Relaxed point defects in PbBe3O4 (P-62c)

Each is one defect in a periodic cell, named by the atoms that it adds and removes. Nearby atoms may have rearranged, and its site needn't be the most stable one. Unless it was free, the lattice is the bulk crystal's, which may come from another functional.

One interstitial Pb atom (Be42O56Pb15, charge +4), loosely relaxed in r2SCAN:
113
Lattice="-2.2992 3.9824 9.0386 6.8977 -3.9824 9.0386 2.2992 11.9472 0" pbc="T T T"
O 1.525 7.977 0.059
O 2.503 6.597 2.187
Pb 2.363 8.937 2.191
O -0.103 2.672 2.317
Pb 2.234 12.052 2.273
Be 2.313 6.602 3.834
Be 4.585 10.651 3.858
Be 0.004 2.678 3.958
O 1.515 7.963 4.319
O 3.854 4.011 4.38
O 1.568 5.32 4.44
O 3.803 9.312 4.445
O 3.846 1.341 4.47
Be 2.32 3.979 4.468
O 1.518 -0.009 4.564
O 1.549 2.66 4.55
Be 4.583 8.002 4.562
O 1.556 13.261 4.631
O -0.735 4.005 4.689
O 3.765 6.68 4.668
O 1.508 10.608 4.819
Be 2.307 11.926 4.855
Be 2.315 1.322 5.134
Be 4.557 5.288 5.118
Be 0.091 5.376 5.125
Be 2.296 9.192 5.095
Pb 2.451 6.562 6.715
O 2.352 8.718 6.744
Pb 4.72 10.621 6.743
Pb -0.113 10.689 6.745
O 2.401 1.248 6.768
Pb 4.567 2.53 6.814
Pb 0.095 2.618 6.779
O 4.226 5.259 6.764
O 0.499 5.593 6.785
Pb 6.935 6.618 6.81
O 6.88 9.416 6.815
Be 2.311 1.308 8.413
Be 6.869 1.311 8.417
Be 4.547 5.295 8.425
Be 0.089 5.39 8.421
Be 2.291 9.194 8.389
Be -0.006 13.279 8.381
Be 6.889 9.313 8.452
O 1.509 10.602 8.748
O -0.739 4.003 8.758
O 3.764 6.69 8.83
O 6.118 5.34 8.915
O 8.426 6.687 8.904
Be 2.285 11.939 8.919
O 6.147 -2.651 9.026
O 3.833 1.344 9.04
O 1.544 2.659 8.972
O 6.122 2.657 9.013
Be 6.878 3.991 9.013
Be 4.59 7.996 8.983
O -0.795 9.288 9.015
O 3.798 9.31 9.047
O 3.811 11.965 9.043
O 1.53 13.287 8.984
Be 4.588 0.012 9.078
O 6.122 0.003 9.101
Be 2.317 3.976 9.073
O 3.845 4.01 9.136
O 1.556 5.317 9.145
O -0.764 6.633 9.065
Be -0.015 7.969 9.06
O 6.116 7.983 9.101
O 6.102 10.634 9.1
O 1.521 7.979 9.185
Be 0.021 2.682 9.595
Be 0.023 10.565 9.564
Be 4.522 10.662 9.631
Be 6.894 -1.316 9.69
Be 4.607 2.656 9.685
Be 6.905 6.645 9.657
Be 2.357 6.655 9.656
O 0.03 2.844 11.233
Pb 6.832 1.282 11.259
Pb 2.291 1.372 11.309
O 4.649 2.595 11.31
Pb 0.382 5.493 11.321
O 7.085 6.541 11.303
O 2.483 6.586 11.298
Pb 2.306 9.243 11.265
Pb 6.502 9.516 11.318
O 4.556 10.671 11.338
Pb 4.638 5.204 11.361
Be 4.614 2.619 12.941
Be 6.898 6.611 12.944
Be 2.386 6.665 12.962
Be 4.536 10.679 13.022
Be 2.303 3.98 13.524
O 3.835 3.987 13.478
Be 6.88 3.983 13.53
O 6.13 7.981 13.467
Be 4.617 0.026 13.629
O 3.819 1.335 13.579
O 1.507 2.669 13.563
O 6.131 2.651 13.6
O 6.108 5.313 13.565
O 3.845 6.65 13.631
Be 4.595 7.982 13.6
O 6.131 10.636 13.56
O 3.809 11.983 13.602
O 3.82 9.323 13.681
Be 2.301 1.352 14.206
Be 4.571 5.298 14.192
Be 6.885 9.285 14.185
Pb 4.557 2.753 15.808
O 4.452 5.168 15.822
O 6.777 9.216 15.804
Be 4.622 0.034 17.75

One interstitial Pb atom (Be42O56Pb15, charge +2), loosely relaxed in r2SCAN:
113
Lattice="-2.2992 3.9824 9.0386 6.8977 -3.9824 9.0386 2.2992 11.9472 0" pbc="T T T"
O 1.537 7.96 0.086
Pb 2.319 8.895 2.246
O -0.136 2.598 2.258
O 2.348 6.558 2.255
Pb 2.323 11.956 2.257
Be -0.02 2.659 3.901
Be 2.309 6.576 3.919
Be 4.605 10.636 3.898
O 1.543 7.966 4.443
O 3.838 1.341 4.472
O 1.536 2.661 4.457
Be 2.306 3.986 4.501
O 3.844 3.993 4.462
O 1.534 5.307 4.539
O 3.831 6.639 4.543
Be 4.599 7.972 4.536
O 3.838 9.305 4.512
O 1.528 -0.008 4.609
O 1.526 10.643 4.65
O 1.56 13.286 4.651
Be 2.305 11.956 4.829
Be 2.307 1.356 5.144
Be 4.607 5.3 5.136
Be 0.004 5.322 5.162
Be 2.314 9.278 5.157
O 2.305 1.457 6.761
Pb 0.092 2.698 6.775
Pb 4.605 2.675 6.805
O 0.011 5.332 6.789
O 4.622 5.251 6.764
Pb 2.329 6.638 6.769
Pb 6.861 6.566 6.786
O 2.338 9.18 6.777
O 6.802 9.326 6.788
Pb -0.043 10.591 6.759
Pb 4.632 10.555 6.756
Be 2.302 1.349 8.387
Be 6.896 1.319 8.404
Be -0.003 5.33 8.408
Be 4.605 5.303 8.396
Be 2.308 9.277 8.397
Be 6.887 9.291 8.404
Be -0.01 13.257 8.381
O 6.155 -2.648 8.921
O 8.424 6.66 8.917
Be 4.595 0.014 9.04
O 3.823 1.337 9.037
O 1.527 2.668 9.044
O 6.129 2.65 9.027
O -0.78 3.976 8.965
Be 6.895 3.975 9.046
O 6.141 5.314 9.018
O 3.845 6.648 8.97
Be 0.006 7.962 9.044
Be 4.614 7.974 9.033
O -0.769 9.282 9.017
O 1.531 10.615 8.994
Be 2.295 11.954 8.978
O 3.827 11.968 8.984
O 1.526 13.283 9.005
O 6.129 0.007 9.053
Be 2.308 3.987 9.052
O 3.841 3.993 9.064
O 1.536 5.322 9.083
O -0.764 6.638 9.079
O 1.544 7.971 9.089
O 6.144 7.974 9.107
O 3.84 9.306 9.053
O 6.13 10.625 9.082
Be -0.004 2.665 9.644
Be 2.368 6.661 9.628
Be 0.01 10.553 9.627
Be 4.558 10.674 9.62
Be 6.881 -1.327 9.652
Be 4.6 2.649 9.663
Be 6.921 6.623 9.656
Pb 6.827 1.278 11.309
Pb 2.292 1.396 11.302
O 4.615 2.629 11.3
O -0.007 2.767 11.292
Pb 4.67 5.247 11.313
Pb 0.352 5.518 11.295
O 7.068 6.509 11.29
O 2.395 6.624 11.294
Pb 2.31 9.294 11.283
Pb 6.568 9.492 11.296
O 4.586 10.707 11.292
Be 4.6 2.648 12.939
Be 6.925 6.62 12.924
Be 2.368 6.664 12.965
Be 4.562 10.67 12.963
O 6.135 0.017 13.543
O 1.535 2.665 13.541
Be 2.307 3.988 13.542
O 3.841 4 13.515
Be 6.898 3.981 13.545
Be 4.615 7.974 13.54
O 6.145 7.97 13.452
O 3.841 9.306 13.533
O 6.133 10.622 13.533
Be 4.599 0.014 13.574
O 3.825 1.338 13.584
O 6.132 2.658 13.56
O 6.136 5.314 13.551
O 3.851 6.649 13.593
O 3.827 11.967 13.561
Be 2.289 1.334 14.203
Be 4.601 5.314 14.193
Be 6.881 9.271 14.192
Pb 4.609 2.698 15.801
O 4.604 5.271 15.814
O 6.757 9.173 15.806
Be 4.6 0.006 17.767

One interstitial Pb atom (Be42O56Pb15, charge +1, atomic moments summing to 0.6 μB), loosely relaxed in r2SCAN:
113
Lattice="-2.2992 3.9824 9.0386 6.8977 -3.9824 9.0386 2.2992 11.9472 0" pbc="T T T"
O 1.523 7.97 0.081
Pb 2.213 9.022 2.246
Pb 0.645 0.186 2.257
O -0.134 2.722 2.267
O 2.32 6.61 2.263
Be -0.065 2.69 3.939
Be 2.303 6.602 3.906
Be 4.634 10.561 3.916
O 3.821 1.36 4.422
O 3.838 3.975 4.474
O 1.528 7.97 4.459
Be 4.593 7.956 4.528
O 1.511 -0.033 4.56
O 1.5 2.681 4.566
Be 2.299 4.011 4.563
O 1.526 5.325 4.553
O 3.824 6.628 4.559
O 3.834 9.287 4.574
O 1.545 13.291 4.633
O 1.497 10.626 4.653
Be 2.264 11.939 4.762
Be 2.313 1.321 5.12
Be 4.599 5.287 5.142
Be 0 5.319 5.194
Be 2.296 9.277 5.176
O 2.3 1.323 6.757
Pb 4.597 2.65 6.797
Pb 0.08 2.666 6.787
O 4.593 5.183 6.757
O 0.051 5.29 6.819
Pb 2.308 6.626 6.782
Pb 6.881 6.554 6.784
O 2.258 9.195 6.792
O 6.79 9.251 6.774
Pb -0.02 10.563 6.761
Pb 4.641 10.568 6.771
Be 2.298 1.326 8.389
Be 6.884 1.316 8.392
Be 0.012 5.311 8.445
Be 4.595 5.282 8.377
Be 2.295 9.276 8.403
Be 6.881 9.285 8.391
Be -0.022 13.247 8.362
O 6.138 -2.642 8.94
O 3.852 6.647 8.903
O 8.395 6.642 8.885
Be 4.577 0.011 9.031
O 3.809 1.334 9.044
O 1.522 2.666 8.994
O 6.112 2.657 8.971
O -0.793 3.952 8.993
Be 6.886 3.977 9.015
O 6.13 5.311 8.979
O -0.804 6.66 8.995
Be -0.004 7.989 8.993
Be 4.613 7.971 9.019
O -0.777 9.302 9.014
O 3.83 9.296 9.034
O 1.52 10.609 9.004
O 6.121 10.621 9.018
Be 2.287 11.938 9.002
O 1.523 13.267 8.953
O 6.106 0.02 9.05
Be 2.282 4.002 9.106
O 3.822 3.993 9.095
O 1.538 7.953 9.073
O 6.14 7.98 9.132
O 3.821 11.959 9.058
O 1.522 5.34 9.151
Be 6.833 -1.298 9.625
Be 0.029 2.593 9.621
Be 2.417 6.651 9.628
Be 4.587 10.635 9.639
Be 4.594 2.645 9.665
Be 6.913 6.615 9.658
Be 0 10.583 9.653
Pb 2.305 1.307 11.293
Pb 6.853 1.303 11.304
O 0.025 2.543 11.286
O 4.674 2.598 11.297
Pb 4.682 5.255 11.29
Pb 0.227 6.357 11.295
O 6.961 6.45 11.281
O 2.619 6.735 11.297
Pb 2.338 9.311 11.29
Pb 6.722 9.327 11.286
O 4.652 10.617 11.285
Be 4.593 2.647 12.926
Be 6.913 6.614 12.906
Be 4.592 10.634 12.935
Be 2.415 6.654 12.97
O 6.14 7.98 13.412
Be 2.281 4.003 13.485
O 3.822 3.999 13.484
Be 4.614 7.972 13.549
O 3.831 9.296 13.535
O 3.825 11.963 13.482
Be 4.581 0.013 13.58
O 6.114 0.029 13.583
O 3.811 1.338 13.571
O 1.526 2.664 13.575
O 6.112 2.662 13.626
Be 6.888 3.982 13.573
O 6.127 5.313 13.579
O 6.127 10.621 13.561
O 3.85 6.654 13.69
Be 2.28 1.319 14.191
Be 4.595 5.291 14.2
Be 6.874 9.276 14.185
Pb 4.601 2.686 15.789
O 4.602 5.191 15.816
O 6.744 9.16 15.789
Be 4.559 -0.008 17.829

O in place of one Be atom (Be41O57Pb14, charge +2), loosely relaxed in r2SCAN:
112
Lattice="-2.2992 3.9824 9.0386 6.8977 -3.9824 9.0386 2.2992 11.9472 0" pbc="T T T"
O 1.567 7.986 0.09
O 2.461 11.565 0.764
O 0.005 2.472 2.22
Pb 2.216 1.37 2.326
O 2.402 6.549 2.292
Pb 2.279 9.226 2.312
Be -0.014 2.639 3.858
Be 2.316 6.623 3.916
Be 4.616 10.569 3.862
O 1.538 0.012 4.351
O 1.539 2.662 4.441
Be 2.299 3.996 4.533
O 3.841 3.995 4.462
Be 0.011 7.993 4.547
O 1.541 7.978 4.457
Be 4.612 7.974 4.535
Be 2.303 11.951 4.495
O 3.819 1.339 4.572
O 3.839 6.648 4.598
O 3.841 9.302 4.624
O 1.525 10.629 4.565
O 1.554 13.296 4.615
O 1.538 5.331 4.705
Be 2.273 1.32 5.128
Be -0.028 5.327 5.149
Be 4.608 5.303 5.166
Be 2.295 9.292 5.17
Pb 6.95 6.656 6.739
O 6.639 9.319 6.724
O 2.105 1.325 6.756
Pb -0.025 2.536 6.78
Pb 4.522 2.706 6.774
O 4.517 5.239 6.797
O -0.356 5.396 6.814
Pb 2.416 6.635 6.773
O 2.178 9.261 6.796
Pb 0.096 10.545 6.773
Pb 4.582 10.598 6.775
Be 6.881 9.387 8.311
Be 6.895 1.248 8.432
Be 2.276 1.339 8.399
Be 4.624 5.326 8.411
Be -0.045 5.458 8.402
Be 2.31 9.279 8.428
Be 0.071 13.185 8.38
O 6.18 -2.311 8.51
O 6.14 2.681 8.79
O 1.484 5.322 8.928
O 1.582 13.243 8.913
O 3.834 -1.281 9.029
O 3.819 1.377 8.952
O 1.521 2.674 9.036
Be 2.285 4.005 9.048
Be 6.936 3.997 8.956
O 6.207 5.363 8.953
O 3.867 6.663 9.015
O 8.534 6.68 8.979
Be 4.654 7.996 9.024
O -0.757 9.323 8.979
O 3.869 9.314 8.953
O 1.545 10.609 9.026
Be 2.33 11.915 9.042
Be 4.588 0.052 9.082
O -0.761 6.696 9.075
Be 0.027 8.007 9.073
O 6.211 8.03 9.095
O -0.846 3.844 9.2
O 3.838 4.027 9.153
O 1.56 7.986 9.157
O 3.854 11.977 9.163
O 6.116 0.126 9.304
Be 6.888 -1.289 9.625
Be 4.622 2.644 9.633
Be 0.051 2.513 9.715
Be 2.323 6.641 9.688
Be 6.892 6.669 9.696
Be 0.021 10.61 9.692
Be 4.628 10.608 9.677
Pb 2.245 1.253 11.274
Pb 6.875 1.294 11.285
O 4.795 2.528 11.272
Pb 4.574 5.317 11.266
O 2.425 6.544 11.324
O 6.979 6.595 11.285
Pb 2.297 9.278 11.306
Pb 6.872 9.255 11.277
O 4.655 10.506 11.306
O 2.388 14.292 11.297
Be 4.644 2.684 12.878
Be 6.901 6.643 12.917
Be 4.618 10.596 12.919
Be 2.316 6.614 12.96
O 3.82 4.001 13.344
O 6.144 0.04 13.461
O 1.536 2.666 13.517
Be 2.283 3.995 13.493
O 6.137 7.991 13.461
O 3.853 11.972 13.452
Be 4.623 0.015 13.623
O 6.132 5.332 13.615
Be 4.609 7.953 13.633
O 6.14 10.653 13.604
O 6.101 2.701 13.658
O 3.858 9.303 13.66
O 3.894 1.405 13.847
O 3.833 6.616 13.775
Be 2.218 1.358 14.186
Be 4.591 5.2 14.156
Be 6.891 9.276 14.188
Pb 4.616 2.491 15.763
O 4.55 4.688 15.814
O 6.826 9.223 15.819

O in place of one Be atom (Be41O57Pb14, charge +4), loosely relaxed in r2SCAN:
112
Lattice="-2.2992 3.9824 9.0386 6.8977 -3.9824 9.0386 2.2992 11.9472 0" pbc="T T T"
O 1.554 7.992 0.079
Pb 2.358 9.232 2.231
O 2.476 6.727 2.265
Be 2.332 6.687 3.905
Be 4.574 10.694 3.89
Be -0.116 2.705 4.048
O 1.468 0.067 4.45
O 3.756 1.352 4.434
O 1.427 2.698 4.445
O 1.515 5.362 4.434
O 3.796 9.337 4.437
O 1.408 13.304 4.351
Be 2.255 4.012 4.46
O 3.796 4.01 4.48
O 1.493 8.002 4.454
Be 4.593 8 4.45
Be 2.24 11.984 4.481
O 3.81 6.69 4.666
Be -0.015 8.025 4.67
O 1.467 10.67 4.67
Be 2.254 1.355 5.109
Be 2.271 9.291 5.139
Be 0.08 5.211 5.189
Be 4.566 5.322 5.183
O 0.24 4.876 6.718
O 6.197 8.978 6.656
Pb 4.463 10.563 6.729
O 2.294 1.411 6.773
Pb 4.485 2.713 6.801
O 4.559 5.205 6.83
Pb 2.387 6.646 6.78
Pb 6.853 6.572 6.768
O 2.305 9.183 6.78
Pb 0.137 10.677 6.843
Pb 0.141 2.558 6.856
O 6.127 -2.835 7.979
Be 6.779 9.263 8.134
O -0.482 6.755 8.246
Be 0.146 5.249 8.273
Be 2.333 1.343 8.433
Be 2.338 9.296 8.419
Be 0.013 13.272 8.412
Be 6.973 1.318 8.459
Be 4.621 5.312 8.464
O 3.888 -1.34 8.85
Be 0.081 8.028 8.879
O 1.55 10.665 8.922
O 6.164 2.634 8.969
O 1.528 2.692 8.986
Be 6.921 3.993 9.048
O -0.766 4.081 9.041
O 3.876 6.673 9.004
O 8.449 6.673 8.965
Be 4.634 8.002 9.048
O 3.871 9.33 9.014
Be 4.519 -0.01 9.108
O 3.852 1.353 9.086
Be 2.326 4.01 9.101
O 6.159 5.335 9.109
O -0.75 9.304 9.068
Be 2.339 11.977 9.113
O 1.543 13.309 9.138
O 3.863 4.002 9.216
O 1.551 5.339 9.159
O 1.585 8.033 9.216
O 6.208 8.065 9.229
O 3.884 11.985 9.259
O 6.06 0.113 9.492
Be 6.978 6.646 9.65
Be 4.701 10.589 9.612
Be 4.651 2.644 9.721
Be -0.01 2.738 9.665
Be 2.362 6.672 9.717
Be 0.051 10.645 9.681
O 6.748 -1.122 9.974
O 6.207 -1.545 11.169
Pb 2.225 1.478 11.292
O 0.152 2.833 11.289
Pb 0.058 5.25 11.26
Pb 4.564 5.297 11.323
O 7.014 6.821 11.337
Pb 6.691 9.009 11.348
Pb 2.284 9.216 11.311
O 5.002 10.334 11.289
Pb 6.946 1.54 11.375
O 4.806 2.615 11.425
O 2.479 6.663 11.355
Be 4.644 10.611 12.935
Be 4.562 2.691 13.039
Be 2.295 6.649 12.97
Be 6.886 6.638 13.014
O 3.826 11.993 13.198
O 6.071 0.09 13.431
O 6.066 8.048 13.406
O 3.782 4.031 13.458
O 1.483 2.685 13.604
Be 2.244 4.011 13.551
O 6.083 5.346 13.615
Be 4.528 7.981 13.634
O 3.801 9.335 13.598
Be 4.556 0.073 13.711
O 6.077 10.695 13.746
O 3.788 6.647 13.824
O 3.816 1.444 13.962
O 6.074 2.705 13.976
Be 2.133 1.315 14.203
Be 4.544 5.254 14.219
Be 6.857 9.33 14.222
O 6.919 9.106 15.816
Pb 4.847 2.617 15.86
O 4.465 4.769 15.924
Be 4.638 0.017 17.747

O in place of one Be atom (Be41O57Pb14, charge -2), loosely relaxed in r2SCAN:
112
Lattice="-2.2992 3.9824 9.0386 6.8977 -3.9824 9.0386 2.2992 11.9472 0" pbc="T T T"
O 1.513 7.951 0.105
O 2.497 6.63 2.274
Pb 2.287 9.321 2.27
O 0.174 2.049 2.556
Be 2.353 6.637 3.888
Be 4.598 10.643 3.887
Be 0.054 2.539 4.037
O 1.558 0.039 4.514
O 3.856 4 4.454
O 1.568 5.326 4.514
Be 0.016 7.953 4.547
O 1.551 7.963 4.477
Be 4.616 7.975 4.516
O 3.85 9.305 4.539
O 1.563 10.62 4.54
O 3.866 1.366 4.568
Be 2.322 4 4.554
O 3.845 6.654 4.635
Be 2.32 11.962 4.598
O 1.546 2.698 4.728
O 1.55 13.263 4.845
Be 0.025 5.254 5.128
Be 4.623 5.298 5.139
Be 2.339 1.339 5.191
Be 2.314 9.268 5.158
O 0.054 5.036 6.717
O 6.609 9.189 6.677
Pb -0.014 10.685 6.733
O 2.342 1.312 6.824
Pb 0.079 2.619 6.823
Pb 4.608 2.644 6.766
O 4.611 5.192 6.774
Pb 2.33 6.629 6.771
Pb 6.878 6.578 6.756
O 2.307 9.151 6.786
Pb 4.599 10.594 6.77
Be 0.08 5.284 8.329
Be 6.783 9.215 8.262
Be 2.272 1.341 8.439
Be 6.955 1.478 8.357
Be 4.594 5.288 8.413
Be 2.289 9.283 8.407
Be -0.056 13.255 8.455
O 6.014 0.124 8.605
O 6.017 -2.781 8.725
O -0.609 6.668 8.651
O 3.81 6.64 8.936
O 6.038 10.609 8.856
O 1.486 2.679 9.034
O 1.57 5.32 9.001
O 6.121 5.317 9.034
O 6.096 7.939 9.042
Be 0.009 7.985 8.986
Be 4.577 7.96 9.034
O 1.521 10.625 8.97
Be 2.273 11.954 9.036
O 1.495 13.277 9.047
Be 4.455 0.013 9.081
O 3.746 1.373 9.128
O 6.114 2.669 9.081
O -0.784 4.028 9.095
Be 2.298 3.984 9.059
O 3.829 3.987 9.097
Be 6.884 3.996 9.089
O 8.426 6.612 9.106
O -0.788 9.304 9.066
O 3.812 9.295 9.063
O 3.797 11.969 9.07
O 1.545 8.014 9.171
Be -0.038 2.66 9.687
Be 4.578 2.666 9.725
Be 2.314 6.634 9.678
Be 6.88 6.644 9.693
Be 0.029 10.611 9.694
Be 4.589 10.622 9.655
O 5.736 -0.163 10.059
Pb 7.261 9.484 11.029
Pb -0.111 5.233 11.236
Pb 2.323 1.26 11.321
O -0.093 2.662 11.304
O 6.919 6.608 11.309
O 2.461 6.652 11.288
Pb 2.314 9.251 11.26
O 4.716 10.719 11.258
Pb 6.874 1.481 11.359
O 4.689 2.677 11.355
Pb 4.618 5.32 11.353
Be 2.332 6.641 12.901
Be 6.92 6.662 12.914
Be 4.658 10.621 12.874
Be 4.607 2.667 13.025
O 6.148 -0.01 13.375
O 3.837 11.958 13.42
Be 4.61 0 13.521
O 3.816 1.317 13.536
O 1.537 2.686 13.527
Be 4.633 7.979 13.536
O 3.862 9.312 13.542
O 6.157 2.637 13.622
Be 2.32 4.007 13.564
O 3.852 4.025 13.556
O 6.158 5.308 13.566
O 3.856 6.658 13.55
O 6.16 7.951 13.586
O 6.143 10.623 13.615
Be 2.269 1.323 14.145
Be 4.628 5.334 14.199
Be 6.869 9.287 14.235
O 4.664 5.529 15.806
O 6.67 9.225 15.887
Pb 4.677 2.533 16.136
Be 6.876 11.93 18.02

O in place of one Be atom (Be41O57Pb14, charge -4), loosely relaxed in r2SCAN:
112
Lattice="-2.2992 3.9824 9.0386 6.8977 -3.9824 9.0386 2.2992 11.9472 0" pbc="T T T"
Pb 1.962 1.07 2.11
Pb 2.263 9.698 2.119
O 2.253 6.463 2.24
O 0.034 2.797 2.269
O 2.311 11.928 2.527
Be 2.294 6.641 3.847
Be 0.012 2.682 3.936
Be 4.645 10.584 3.917
Be 2.298 11.94 4.163
O 3.835 3.976 4.428
O 3.863 1.338 4.54
O -0.772 3.994 4.545
Be 2.301 3.96 4.503
O 3.839 6.634 4.467
Be 0.011 7.947 4.521
O 1.538 7.939 4.529
Be 4.601 7.967 4.498
O 1.539 13.321 4.546
O 1.578 -0.053 4.579
O 1.529 2.649 4.568
O 1.545 5.3 4.569
O 3.841 9.292 4.566
O 1.475 10.591 4.566
Be 2.298 1.314 5.122
Be -0.009 5.316 5.146
Be 4.599 5.3 5.115
Be 2.284 9.285 5.122
Pb 4.598 2.595 6.718
O 4.478 5.258 6.728
Pb 0.051 10.637 6.72
Pb 4.533 10.695 6.722
O 2.359 1.269 6.772
O -0.056 5.326 6.765
Pb 2.31 6.593 6.755
O 6.983 9.188 6.766
O 2.281 9.318 6.789
Pb -0.114 2.68 6.857
Pb 7.082 6.69 6.904
Be 2.33 1.308 8.387
Be 6.895 1.345 8.374
Be 0.037 5.263 8.401
Be 4.576 5.283 8.354
Be 2.299 9.282 8.41
Be 6.909 9.317 8.408
Be -0.034 13.252 8.414
O 3.778 -1.298 8.942
O 1.62 5.334 8.903
O 6.061 -2.468 9.027
Be 4.598 -0.008 9.008
O 6.133 0.06 9.031
O 3.851 1.324 9.018
O 1.608 2.614 9.017
Be 2.32 3.971 8.997
O 3.845 3.97 9.041
Be 6.902 3.964 9.003
O 6.079 5.262 8.971
O 8.309 6.469 9.021
O -0.768 6.626 9.011
O 3.849 6.64 8.965
Be 0.006 7.946 9.019
O 1.538 7.959 9.042
Be 4.611 7.966 9.018
O 6.139 7.95 9.008
O -0.759 9.268 8.968
Be 2.292 11.943 9.045
O 3.822 11.942 9.002
O 1.544 13.275 9.003
O 6.134 2.647 9.05
O -0.544 3.958 9.056
O 3.823 9.278 9.053
O 1.542 10.609 9.065
Be 0.085 2.641 9.642
Be 2.323 6.629 9.646
Be 6.855 6.569 9.637
Be 6.878 -1.267 9.662
Be 4.604 2.645 9.668
Be -0.01 10.593 9.66
Be 4.6 10.61 9.659
Pb 7.302 9.113 11.162
Pb 2.308 1.258 11.295
Pb 6.918 1.349 11.28
O 0.153 2.528 11.314
O 4.603 2.633 11.286
Pb 4.554 5.294 11.28
O 6.748 6.545 11.298
O 2.457 6.641 11.251
Pb 2.312 9.289 11.289
O 4.495 10.695 11.276
Be 4.606 2.651 12.921
Be 2.3 6.617 12.856
Be 6.86 6.6 12.944
Be 4.604 10.609 12.91
Be 4.595 -0.01 13.537
O 3.839 1.322 13.533
O 6.146 2.641 13.508
O 3.841 3.983 13.516
O 3.839 6.631 13.54
Be 4.605 7.963 13.541
O 3.825 9.281 13.524
O 3.834 11.96 13.526
O 1.558 2.65 13.633
Be 2.312 3.985 13.563
O 6.127 5.286 13.624
O 6.134 7.944 13.597
O 6.113 10.629 13.574
Be 6.918 9.302 14.139
Be 2.317 1.301 14.187
Be 4.587 5.288 14.198
O 4.514 5.363 15.805
O 6.931 9.319 15.804
Pb 4.578 2.472 15.98
O 6.131 7.886 18.001

O in place of one Be atom (Be41O57Pb14, charge +1, atomic moments summing to 0.9 μB), loosely relaxed in r2SCAN:
112
Lattice="-2.2992 3.9824 9.0386 6.8977 -3.9824 9.0386 2.2992 11.9472 0" pbc="T T T"
O 1.561 7.988 0.09
O 2.46 11.534 0.766
O 0.031 2.518 2.222
Pb 2.229 1.356 2.321
O 2.416 6.55 2.279
Pb 2.302 9.233 2.323
Be -0.006 2.647 3.859
Be 2.315 6.618 3.902
Be 4.63 10.583 3.882
O 1.546 0.018 4.366
O 3.842 4.003 4.447
O 1.542 7.978 4.438
O 1.546 2.658 4.452
Be 2.304 3.994 4.522
Be 0.007 7.978 4.52
Be 4.611 7.969 4.522
Be 2.312 11.951 4.504
O 3.834 1.343 4.594
O 1.547 5.328 4.649
O 3.835 6.647 4.591
O 3.844 9.3 4.612
O 1.538 10.627 4.578
O 1.56 13.294 4.589
Be 2.283 1.323 5.145
Be -0.017 5.317 5.148
Be 4.611 5.3 5.162
Be 2.294 9.279 5.17
Pb 6.912 6.646 6.733
O 6.595 9.173 6.736
O 2.137 1.323 6.762
Pb -0.019 2.565 6.773
Pb 4.595 2.632 6.777
O -0.22 5.326 6.792
O 4.548 5.27 6.792
Pb 2.403 6.62 6.753
O 2.189 9.207 6.793
Pb 0.061 10.544 6.765
Pb 4.586 10.561 6.776
Be 6.869 9.34 8.33
Be 2.276 1.339 8.393
Be 6.884 1.325 8.423
Be 4.616 5.328 8.413
Be -0.013 5.454 8.36
Be 2.298 9.268 8.42
Be 0.076 13.18 8.379
O 6.125 -2.4 8.655
O 3.83 1.383 8.933
O 6.13 2.711 8.925
O 3.811 -1.278 8.966
Be 4.588 0.046 9.04
O 1.518 2.676 9.023
Be 2.282 4.004 9.045
Be 6.926 4.021 9.012
O 1.482 5.32 8.962
O 6.19 5.373 8.982
O -0.775 6.689 9.019
O 3.842 6.66 9.017
O 8.518 6.67 8.964
Be 4.627 7.986 9.042
O -0.762 9.332 8.991
O 3.854 9.31 8.962
O 1.542 10.608 9.006
Be 2.328 11.915 9.044
O 1.572 13.24 8.965
O 3.826 4.037 9.143
Be 0.007 8.009 9.067
O 6.115 0.119 9.244
O -0.85 3.834 9.198
O 1.539 7.984 9.166
O 6.176 8.018 9.153
O 3.849 11.976 9.155
Be 6.872 -1.3 9.629
Be 4.608 2.666 9.65
Be 0.061 2.514 9.727
Be 2.303 6.631 9.687
Be 6.879 6.662 9.716
Be 0.024 10.61 9.688
Be 4.626 10.613 9.665
Pb 2.282 1.261 11.299
Pb 6.843 1.315 11.288
O 0.112 2.401 11.316
O 4.715 2.548 11.282
Pb 4.548 5.288 11.315
O 2.372 6.531 11.316
O 7.009 6.583 11.3
Pb 2.283 9.275 11.304
Pb 6.903 9.259 11.274
O 4.702 10.501 11.29
Be 4.616 2.655 12.916
Be 2.314 6.624 12.95
Be 6.917 6.635 12.923
Be 4.629 10.593 12.907
O 3.833 4.011 13.402
O 3.844 11.959 13.417
O 6.14 0.028 13.458
Be 2.298 3.994 13.538
O 6.147 7.988 13.457
Be 4.608 0.014 13.596
O 1.54 2.667 13.576
O 6.125 2.676 13.594
O 6.142 5.328 13.615
O 3.838 6.645 13.648
Be 4.614 7.971 13.576
O 3.853 9.308 13.625
O 6.139 10.636 13.621
O 3.855 1.365 13.725
Be 2.248 1.326 14.184
Be 4.591 5.271 14.182
Be 6.902 9.273 14.186
Pb 4.631 2.559 15.828
O 4.504 5.075 15.824
O 6.88 9.194 15.818
